Relaxed structures from a DFT study of gaseous Zr(NEt2)2; name: bis(diethylamido)zirconium

They can include metastable forms and fragments. An ion may have rearranged or come apart. Learned potentials proposed many of the starting structures.

The neutral form of Zr(NEt2)2 (8 C, 20 H, 2 N and 1 Zr atoms, singlet), relaxed in ωB97X-D3(BJ):
31
pbc="F F F"
Zr 1.001 0.133 -0.534
C 1.375 3.399 1.434
C 1.557 1.883 1.509
N 0.389 1.102 1.117
C -0.761 1.166 2
C -0.557 0.434 3.328
H 1.072 3.703 0.42
H 0.6 3.744 2.136
H 2.313 3.918 1.692
H 1.924 1.591 2.51
H 2.402 1.611 0.826
H -1.043 2.218 2.195
H -1.615 0.719 1.469
H 0.262 0.875 3.917
H -1.47 0.48 3.943
H -0.311 -0.624 3.147
C -2.077 -1.602 -0.272
C -1.216 -2.079 -1.431
N 0.02 -1.33 -1.508
C 0.957 -1.775 -2.53
C 0.515 -1.525 -3.972
H -3.009 -2.183 -0.206
H -1.539 -1.705 0.685
H -2.346 -0.54 -0.401
H -0.991 -3.159 -1.311
H -1.792 -1.987 -2.372
H 1.209 -2.845 -2.389
H 1.928 -1.24 -2.375
H -0.4 -2.087 -4.212
H 0.307 -0.455 -4.132
H 1.297 -1.84 -4.682

The cation of Zr(NEt2)2 (8 C, 20 H, 2 N and 1 Zr atoms, charge +1, doublet), relaxed in ωB97X-D3(BJ):
31
pbc="F F F"
Zr 0.856 -0.23 0.339
C -2.781 1.246 1.8
C -2.044 -0.083 1.667
N -0.59 0.05 1.651
C 0.037 0.475 2.904
C 1.569 0.5 2.761
H -2.499 1.934 0.988
H -2.567 1.74 2.761
H -3.868 1.082 1.752
H -2.333 -0.769 2.484
H -2.343 -0.578 0.727
H -0.299 1.482 3.2
H -0.228 -0.221 3.72
H 1.918 1.25 2.012
H 1.996 -0.507 2.542
H 2.054 0.807 3.696
C -1.065 0.014 -3.375
C -0.723 -1.032 -2.318
N 0.467 -0.708 -1.535
C 1.745 -0.752 -2.247
C 2.91 -0.463 -1.285
H -0.28 0.099 -4.141
H -1.997 -0.261 -3.891
H -1.206 1.004 -2.914
H -0.584 -2.023 -2.787
H -1.566 -1.137 -1.615
H 1.777 -0.011 -3.062
H 1.899 -1.75 -2.695
H 3.877 -0.502 -1.804
H 2.997 -1.224 -0.475
H 2.87 0.568 -0.859

The anion of Zr(NEt2)2 (8 C, 20 H, 2 N and 1 Zr atoms, charge -1, doublet), relaxed in ωB97X-D3(BJ):
31
pbc="F F F"
Zr 1.037 -0.437 -0.032
C 2.069 3.077 1.514
C 1.616 1.653 1.854
N 0.455 1.183 1.123
C -0.782 1.882 1.369
C -1.331 1.725 2.794
H 2.245 3.169 0.43
H 1.311 3.825 1.801
H 3.005 3.329 2.045
H 1.489 1.561 2.954
H 2.462 0.966 1.618
H -0.695 2.966 1.139
H -1.531 1.49 0.661
H -0.653 2.167 3.543
H -2.312 2.222 2.897
H -1.447 0.656 3.036
C -2.335 -0.864 -1.022
C -1.42 -1.913 -1.645
N -0.054 -1.729 -1.236
C 0.857 -2.761 -1.686
C 1.112 -2.803 -3.197
H -3.384 -1.018 -1.328
H -2.279 -0.905 0.078
H -2.027 0.148 -1.335
H -1.779 -2.927 -1.353
H -1.533 -1.863 -2.75
H 0.524 -3.766 -1.34
H 1.84 -2.599 -1.184
H 0.191 -3.028 -3.759
H 1.492 -1.828 -3.542
H 1.857 -3.579 -3.448
